Relaxed point defects in In7AlSb8 (F-43m)

Each is one defect in a periodic cell, named by the atoms that it adds and removes. Nearby atoms may have rearranged, and its site needn't be the most stable one. Unless it was free, the lattice is the bulk crystal's, which may come from another functional.

Sb in place of one In atom (Al4In27Sb33, charge +1, atomic moments summing to 0.5 μB), relaxed in r2SCAN:
64
Lattice="0 13.0132 0 -13.0132 0 0 0 0 13.0132" pbc="T T T"
In -9.742 3.27 0.038
In -6.515 6.499 0.013
Al -0.011 6.501 0.008
In -3.265 9.749 0.022
Al -6.513 13.002 0.007
Sb -0.03 12.984 0.026
Sb -8.065 1.578 1.573
Sb -11.434 4.948 1.573
Sb -4.877 4.885 1.632
Sb -8.128 8.138 1.631
Sb -1.578 8.078 1.573
Sb -4.936 11.436 1.574
Sb -1.679 1.731 1.672
Sb -11.285 11.334 1.672
In -9.725 0.049 3.286
In -12.963 3.288 3.286
In -6.502 3.258 3.255
In -9.75 6.507 3.255
In -3.261 6.519 3.26
In -0.025 9.746 3.262
In -6.493 9.752 3.261
In -3.264 12.988 3.261
Sb -4.889 1.617 4.884
Sb -8.079 4.93 4.928
Sb -1.634 4.885 4.877
Sb -11.394 8.121 4.882
Sb -4.949 8.064 4.944
Sb -8.128 11.38 4.878
Sb -1.577 11.435 4.932
Sb -11.45 1.562 4.952
In -9.758 3.256 6.492
In -3.264 3.26 6.498
Al -6.519 6.494 6.515
In -0.016 6.499 6.516
In -9.755 9.748 6.496
In -3.265 9.752 6.49
In -6.517 12.999 6.516
Al -0.013 13 6.509
Sb -8.137 1.635 8.135
Sb -1.579 1.58 8.059
Sb -11.378 4.878 8.134
Sb -4.933 4.933 8.078
Sb -8.08 8.081 8.077
Sb -1.637 8.137 8.126
Sb -11.435 11.434 8.059
Sb -4.879 11.378 8.127
In -3.289 0.052 9.72
In -0.044 3.273 9.735
In -3.263 6.511 9.75
In -12.964 9.725 9.721
In -6.504 9.752 9.75
In -9.742 12.967 9.735
In -6.498 3.258 9.753
In -9.754 6.517 9.753
Sb -1.677 11.338 11.281
Sb -11.373 1.641 11.364
Sb -4.957 1.564 11.444
Sb -8.137 4.877 11.379
Sb -1.576 4.95 11.429
Sb -11.45 8.057 11.443
Sb -4.887 8.127 11.389
Sb -8.065 11.436 11.429
In -3.29 3.29 12.955
In -9.726 9.723 12.955

In in place of one Sb atom (Al4In29Sb31, charge -2), relaxed in r2SCAN:
64
Lattice="0 13.0132 0 -13.0132 0 0 0 0 13.0132" pbc="T T T"
In -13.003 0.012 -0.001
In -6.514 6.499 0.047
Al -0.012 6.498 0.006
Al -6.511 12.998 0.005
Sb -8.063 1.566 1.548
Sb -1.64 1.627 1.614
Sb -4.904 4.815 1.642
Sb -11.444 4.949 1.552
Sb -8.197 8.11 1.643
Sb -1.592 8.073 1.579
Sb -11.386 11.372 1.613
Sb -4.937 11.421 1.58
In -9.764 0.02 3.233
In -12.992 3.249 3.235
In -3.291 6.492 3.247
In -6.519 9.722 3.247
In -6.636 3.294 3.334
In -9.716 6.378 3.338
In -0.019 9.764 3.251
In -3.244 12.992 3.253
Sb -4.874 1.623 4.836
Sb -11.388 8.139 4.838
Sb -11.446 1.565 4.941
Sb -1.608 4.895 4.871
Sb -8.117 11.406 4.871
Sb -1.554 11.456 4.936
In -7.981 5.028 4.973
Sb -4.935 8.078 4.961
In -9.669 3.343 6.335
Al -13.003 0.009 6.497
In -6.483 0.03 6.518
In -3.261 3.26 6.48
In -12.985 6.531 6.517
In -9.752 9.753 6.481
In -3.242 9.769 6.462
Al -6.505 6.506 6.551
Sb -1.566 1.59 8.066
Sb -8.163 1.655 8.097
Sb -11.358 4.85 8.095
Sb -4.888 4.951 8.109
Sb -8.062 8.123 8.108
Sb -1.631 8.149 8.135
Sb -11.424 11.447 8.066
Sb -4.863 11.382 8.133
In -9.725 0.006 9.736
In -3.243 0.022 9.748
In -6.499 3.246 9.731
In -13.006 3.288 9.734
In -9.768 6.513 9.73
In -12.991 9.77 9.75
In -3.227 6.503 9.784
In -6.508 9.785 9.781
Sb -11.388 1.625 11.358
Sb -4.944 1.561 11.44
Sb -8.126 4.888 11.373
Sb -1.56 4.929 11.444
Sb -11.451 8.068 11.44
Sb -4.896 8.117 11.4
Sb -1.625 11.39 11.384
Sb -8.082 11.451 11.442
In -9.761 3.253 13.005
In -3.264 3.27 12.988
In -9.742 9.749 12.988
In -3.257 9.755 13.01

In in place of one Sb atom (Al4In29Sb31, charge -1, atomic moments summing to 0.5 μB), relaxed in r2SCAN:
64
Lattice="0 13.0132 0 -13.0132 0 0 0 0 13.0132" pbc="T T T"
In -13.005 0.008 0.001
In -6.502 6.51 0.023
In -3.243 9.769 0.005
Sb -8.096 1.552 1.533
Sb -11.459 4.916 1.534
Sb -1.641 1.628 1.623
Sb -4.886 4.848 1.632
Sb -8.163 8.125 1.632
Sb -1.586 8.069 1.583
Sb -11.385 11.371 1.622
Sb -4.942 11.426 1.583
In -9.774 0.015 3.249
In -3.273 0.003 3.247
In -6.646 3.309 3.227
In -9.702 6.366 3.228
In -13.009 9.738 3.247
In -12.997 3.239 3.251
In -3.28 6.504 3.264
In -6.508 9.733 3.263
Sb -4.921 1.674 4.855
Sb -1.606 4.897 4.876
Sb -11.338 8.091 4.856
Sb -8.116 11.407 4.875
Sb -1.562 11.45 4.925
Sb -11.452 1.56 4.951
In -7.992 5.018 5.022
Sb -4.923 8.09 4.967
In -9.692 3.321 6.369
In -6.494 0.027 6.525
Al 0.001 0 6.497
In -3.257 3.276 6.491
In -12.985 6.52 6.526
In -9.737 9.756 6.492
In -3.236 9.777 6.473
Al -6.485 6.529 6.559
Sb -8.164 1.648 8.112
Sb -1.573 1.584 8.061
Sb -11.364 4.849 8.113
Sb -4.888 4.955 8.117
Sb -8.058 8.125 8.117
Sb -1.626 8.151 8.136
Sb -11.427 11.44 8.062
Sb -4.863 11.387 8.135
In -3.245 0.023 9.749
In -6.499 3.249 9.733
In -0.005 3.276 9.737
In -9.763 6.513 9.734
In -9.735 13.008 9.738
In -3.226 6.512 9.786
In -12.99 9.77 9.75
In -6.5 9.786 9.785
Sb -11.398 1.615 11.354
Sb -4.949 1.561 11.44
Sb -8.12 4.891 11.373
Sb -1.566 4.926 11.445
Sb -11.451 8.064 11.439
Sb -4.876 8.136 11.404
Sb -8.086 11.446 11.445
Sb -1.62 11.395 11.381
In -9.765 3.247 12.975
In -3.261 3.255 12.986
Al -0.018 6.503 13.011
In -9.757 9.751 12.986
Al -6.508 12.993 13.011
